Relaxed crystal structures

LuP3O9 (Cc), relaxed in r2SCAN:
{"group": "Cc", "cell": {"a": 14.032, "b": 6.687, "c": 9.972, "beta": 127.51}, "sites": [["Lu", "4a", 0, 0.2338, 0], ["P", "4a", 0.1499, 0.4129, 0.8336], ["P", "4a", 0.2574, 0.0778, 0.773], ["P", "4a", 0.3497, 0.3951, 0.6651], ["O", "4a", 0.0626, 0.3226, 0.8542], ["O", "4a", 0.1024, 0.4863, 0.1709], ["O", "4a", 0.1359, -0.0075, 0.1275], ["O", "4a", 0.2291, 0.4289, 0.4798], ["O", "4a", 0.2476, 0.2489, 0.876], ["O", "4a", 0.3213, 0.1828, 0.7037], ["O", "4a", 0.3441, 0.0718, 0.3988], ["O", "4a", 0.3633, 0.4531, 0.285], ["O", "4a", 0.4524, 0.3716, 0.6594]]}

GaNb3O9 (Pmc21), relaxed in r2SCAN:
{"group": "Pmc2_1", "cell": {"a": 8.649, "b": 4.851, "c": 7.482}, "sites": [["Ga", "2a", 0, 0.0274, 0], ["Nb", "2b", 0.5, 0.0114, 0.1856], ["Nb", "4c", 0.1914, 0.488, 0.7612], ["O", "2a", 0, 0.2435, 0.3108], ["O", "2a", 0, 0.2571, 0.6676], ["O", "2b", 0.5, 0.1556, 0.9682], ["O", "4c", 0.1582, 0.3023, 0.9905], ["O", "4c", 0.3234, 0.2374, 0.6535], ["O", "4c", 0.3394, 0.2557, 0.3012]]}

GaNb3O9 (Pc), no spin, relaxed in r2SCAN:
{"group": "Pc", "cell": {"a": 8.547, "b": 4.845, "c": 7.385, "beta": 95.01}, "sites": [["Ga", "2a", 0, 0.028, 0], ["Nb", "2a", 0.493, 0.0108, 0.1961], ["Nb", "2a", 0.1933, 0.4835, 0.7693], ["Nb", "2a", 0.8017, 0.5025, 0.7415], ["O", "2a", 0.0168, 0.2378, 0.3079], ["O", "2a", -0.0188, 0.2605, 0.6657], ["O", "2a", 0.4945, 0.1495, 0.9731], ["O", "2a", 0.1585, 0.3074, 0.9995], ["O", "2a", 0.8391, 0.309, 0.9783], ["O", "2a", 0.2906, 0.1917, 0.6553], ["O", "2a", 0.6275, 0.3118, 0.6519], ["O", "2a", 0.3696, 0.307, 0.3081], ["O", "2a", 0.6967, 0.1825, 0.3014]]}

InNb3O9 (P21), relaxed in PBEsol:
{"group": "P2_1", "cell": {"a": 5.09, "b": 7.458, "c": 8.24, "beta": 91.7}, "sites": [["In", "2a", 0.0256, 0, 0.4418], ["Nb", "2a", 0.0083, 0.2071, -0.0014], ["Nb", "2a", 0.4707, 0.7605, 0.6951], ["Nb", "2a", 0.4797, 0.2432, 0.699], ["O", "2a", 0.1157, 0.9789, 0.9751], ["O", "2a", 0.1522, 0.6614, 0.783], ["O", "2a", 0.148, 0.3016, 0.789], ["O", "2a", 0.2489, 0.2928, 0.4719], ["O", "2a", 0.264, 0.6846, 0.4715], ["O", "2a", 0.3236, 0.2962, 0.1226], ["O", "2a", 0.332, 0.6727, 0.1186], ["O", "2a", 0.3202, 0.9914, 0.6505], ["O", "2a", 0.3932, 0.9897, 0.316]]}

Al(IO3)3 (P63), relaxed in r2SCAN:
{"group": "P6_3", "cell": {"a": 9.018, "c": 5.25}, "sites": [["Al", "2b", "1/3", "2/3", 0], ["I", "6c", 0.0226, 0.3355, 0.6416], ["O", "6c", 0.0423, 0.2161, 0.8982], ["O", "6c", 0.132, 0.5498, 0.7941], ["O", "6c", 0.1935, 0.7103, 0.2218]]}

SbP3O9 (Cc), relaxed in r2SCAN:
{"group": "Cc", "cell": {"a": 13.938, "b": 6.595, "c": 10.267, "beta": 124.76}, "sites": [["Sb", "4a", 0, 0.2667, 0], ["P", "4a", 0.17, 0.1424, 0.8796], ["P", "4a", 0.2449, 0.4263, 0.736], ["P", "4a", 0.3437, 0.0611, 0.6758], ["O", "4a", 0.0614, 0.2432, 0.8481], ["O", "4a", 0.1601, 0.0357, 0.2872], ["O", "4a", 0.1215, 0.5066, 0.1158], ["O", "4a", 0.2504, 0.3171, 0.8776], ["O", "4a", 0.2647, 0.2514, 0.6465], ["O", "4a", 0.248, 0.1035, 0.0682], ["O", "4a", 0.3408, 0.5755, 0.8029], ["O", "4a", 0.402, 0.0038, 0.3461], ["O", "4a", 0.42, 0.1045, 0.6219]]}

La(IO3)3 (Cc), relaxed in r2SCAN:
{"group": "Cc", "cell": {"a": 12.546, "b": 7.112, "c": 27.928, "beta": 101.79}, "sites": [["La", "4a", 0, 0.0374, 0], ["La", "4a", 0.0561, 0.3863, 0.141], ["La", "4a", 0.2499, 0.3752, 0.8626], ["I", "4a", 0.0043, 0.3652, 0.7583], ["I", "4a", 0.0753, 0.1071, 0.3856], ["I", "4a", 0.1703, 0.1075, 0.2626], ["I", "4a", 0.1776, 0.4912, 0.9777], ["I", "4a", 0.1857, 0.0888, 0.6132], ["I", "4a", 0.3251, 0.4068, 0.7355], ["I", "4a", 0.3662, 0.4431, 0.1147], ["I", "4a", 0.3791, 0.0305, 0.0248], ["I", "4a", 0.3997, 0.142, 0.3853], ["O", "4a", 0.0385, 0.0995, 0.2791], ["O", "4a", 0.068, 0.0707, 0.0965], ["O", "4a", 0.0981, 0.5004, 0.3044], ["O", "4a", 0.0986, 0.4911, 0.9147], ["O", "4a", 0.1059, 0.2862, 0.625], ["O", "4a", 0.1249, 0.1194, 0.8715], ["O", "4a", 0.129, 0.1034, 0.1957], ["O", "4a", 0.1398, 0.1269, 0.4497], ["O", "4a", 0.1571, 0.2499, 0.9939], ["O", "4a", 0.1838, 0.4764, 0.7144], ["O", "4a", 0.191, 0.1286, 0.5498], ["O", "4a", 0.2072, 0.138, 0.7748], ["O", "4a", 0.2279, 0.3707, 0.1135], ["O", "4a", 0.2617, 0.2414, 0.3666], ["O", "4a", 0.3027, 0.4577, 0.9548], ["O", "4a", 0.34, 0.4798, 0.7984], ["O", "4a", 0.3485, 0.4857, 0.0489], ["O", "4a", 0.3623, 0.3087, 0.634], ["O", "4a", 0.368, 0.1054, 0.883], ["O", "4a", 0.3801, 0.392, 0.2082], ["O", "4a", 0.383, 0.1005, 0.0883], ["O", "4a", 0.3893, 0.1043, 0.2869], ["O", "4a", 0.414, 0.1749, 0.4512], ["O", "4a", 0.4483, 0.4852, 0.9006], ["O", "4a", 0.4634, 0.0316, 0.708], ["O", "4a", 0.4727, 0.161, 0.5462], ["O", "4a", 0.4778, 0.1911, 0.0085]]}

InP3O9 (Cc), relaxed in r2SCAN:
{"group": "Cc", "cell": {"a": 13.616, "b": 6.611, "c": 9.703, "beta": 127.56}, "sites": [["In", "4a", 0, 0.2352, 0], ["P", "4a", 0.1447, 0.1045, 0.8289], ["P", "4a", 0.2438, 0.4291, 0.7293], ["P", "4a", 0.355, 0.0835, 0.671], ["O", "4a", 0.0367, 0.1198, 0.831], ["O", "4a", 0.1359, 0.0478, 0.2086], ["O", "4a", 0.1605, 0.4167, 0.0973], ["O", "4a", 0.1685, 0.3211, 0.785], ["O", "4a", 0.2599, 0.2599, 0.6267], ["O", "4a", 0.27, 0.073, 0.0189], ["O", "4a", 0.3661, 0.4944, 0.8902], ["O", "4a", 0.397, 0.0142, 0.3372], ["O", "4a", 0.4523, 0.1621, 0.6598]]}

GaP3O9 (Cc), relaxed in r2SCAN:
{"group": "Cc", "cell": {"a": 13.024, "b": 18.955, "c": 9.331, "beta": 126.84}, "sites": [["Ga", "4a", 0, 0.0791, 0], ["Ga", "4a", 0.0023, 0.411, 0.0039], ["Ga", "4a", 0.4806, 0.2561, 0.9679], ["P", "4a", 0.1256, 0.1951, 0.3029], ["P", "4a", 0.1276, 0.1362, 0.8103], ["P", "4a", 0.1428, 0.4729, 0.8371], ["P", "4a", 0.2249, 0.3532, 0.711], ["P", "4a", 0.2507, 0.3156, 0.2543], ["P", "4a", 0.2661, 0.0181, 0.7755], ["P", "4a", 0.3501, 0.1379, 0.6574], ["P", "4a", 0.3536, 0.1987, 0.1548], ["P", "4a", 0.3668, 0.469, 0.681], ["O", "4a", 0.0128, 0.2113, 0.3006], ["O", "4a", 0.0252, 0.1098, 0.8225], ["O", "4a", 0.0448, 0.4652, 0.8701], ["O", "4a", 0.0864, 0.169, 0.6386], ["O", "4a", 0.0961, 0.1626, 0.1364], ["O", "4a", 0.1256, 0.4684, 0.2191], ["O", "4a", 0.1291, 0.3057, 0.5634], ["O", "4a", 0.132, 0.3392, 0.0786], ["O", "4a", 0.1503, 0.4003, 0.761], ["O", "4a", 0.1537, 0.0187, 0.1186], ["O", "4a", 0.215, 0.2621, 0.3508], ["O", "4a", 0.2171, 0.1441, 0.4654], ["O", "4a", 0.2169, 0.1904, 0.9673], ["O", "4a", 0.2259, 0.0745, 0.8594], ["O", "4a", 0.2677, 0.4062, 0.6226], ["O", "4a", 0.2816, 0.476, 0.0242], ["O", "4a", 0.3347, 0.0615, 0.7096], ["O", "4a", 0.335, 0.2719, 0.2167], ["O", "4a", 0.3377, 0.3693, 0.3889], ["O", "4a", 0.3388, 0.3224, 0.8791], ["O", "4a", 0.3575, 0.1898, 0.783], ["O", "4a", 0.367, 0.0236, 0.4343], ["O", "4a", 0.3756, 0.1423, 0.2811], ["O", "4a", 0.4012, 0.4984, 0.8528], ["O", "4a", 0.4555, 0.21, 0.1304], ["O", "4a", 0.4575, 0.139, 0.6421], ["O", "4a", 0.4772, 0.4476, 0.6814]]}

AlP3O9 (Cc), relaxed in r2SCAN:
{"group": "Cc", "cell": {"a": 12.892, "b": 18.735, "c": 9.248, "beta": 126.73}, "sites": [["Al", "4a", 0, 0.0795, 0], ["Al", "4a", 0.0022, 0.4117, 0.004], ["Al", "4a", 0.4812, 0.2552, 0.9687], ["P", "4a", 0.1234, 0.196, 0.3023], ["P", "4a", 0.1254, 0.1359, 0.8094], ["P", "4a", 0.1415, 0.4723, 0.8372], ["P", "4a", 0.2259, 0.3509, 0.7123], ["P", "4a", 0.2511, 0.318, 0.2539], ["P", "4a", 0.2647, 0.0157, 0.7721], ["P", "4a", 0.3521, 0.1371, 0.6578], ["P", "4a", 0.3562, 0.1988, 0.1568], ["P", "4a", 0.3694, 0.4686, 0.6824], ["O", "4a", 0.0119, 0.2121, 0.3057], ["O", "4a", 0.0243, 0.1094, 0.8266], ["O", "4a", 0.045, 0.4638, 0.8745], ["O", "4a", 0.0826, 0.171, 0.6379], ["O", "4a", 0.0917, 0.162, 0.1346], ["O", "4a", 0.1198, 0.4694, 0.2133], ["O", "4a", 0.1276, 0.3034, 0.5641], ["O", "4a", 0.1321, 0.3438, 0.0798], ["O", "4a", 0.1523, 0.0234, 0.1179], ["O", "4a", 0.1517, 0.3984, 0.7646], ["O", "4a", 0.213, 0.264, 0.3488], ["O", "4a", 0.2174, 0.1454, 0.467], ["O", "4a", 0.2179, 0.1889, 0.9703], ["O", "4a", 0.2223, 0.0728, 0.8537], ["O", "4a", 0.2699, 0.4048, 0.6249], ["O", "4a", 0.2819, 0.4764, 0.0237], ["O", "4a", 0.3321, 0.0593, 0.7029], ["O", "4a", 0.3347, 0.2731, 0.2146], ["O", "4a", 0.3406, 0.3182, 0.8782], ["O", "4a", 0.3416, 0.3714, 0.3898], ["O", "4a", 0.3652, 0.1879, 0.7912], ["O", "4a", 0.3684, 0.0256, 0.4318], ["O", "4a", 0.383, 0.1433, 0.2895], ["O", "4a", 0.4063, 0.4992, 0.8558], ["O", "4a", 0.4558, 0.2111, 0.1267], ["O", "4a", 0.4583, 0.1373, 0.6376], ["O", "4a", 0.4784, 0.4473, 0.6771]]}

GaP3O9 (Cc), relaxed in r2SCAN:
{"group": "Cc", "cell": {"a": 13.004, "b": 6.404, "c": 9.33, "beta": 126.54}, "sites": [["Ga", "4a", 0, 0.239, 0], ["P", "4a", 0.1354, 0.1022, 0.8214], ["P", "4a", 0.2432, 0.4513, 0.7362], ["P", "4a", 0.3628, 0.0859, 0.676], ["O", "4a", 0.026, 0.1155, 0.8326], ["O", "4a", 0.1186, 0.0378, 0.1818], ["O", "4a", 0.1524, 0.4046, 0.0892], ["O", "4a", 0.1656, 0.3294, 0.7905], ["O", "4a", 0.2782, 0.2832, 0.6464], ["O", "4a", 0.2653, 0.0526, 0.0084], ["O", "4a", 0.3589, 0.5403, 0.9028], ["O", "4a", 0.3988, 0.0277, 0.3392], ["O", "4a", 0.4684, 0.1514, 0.666]]}
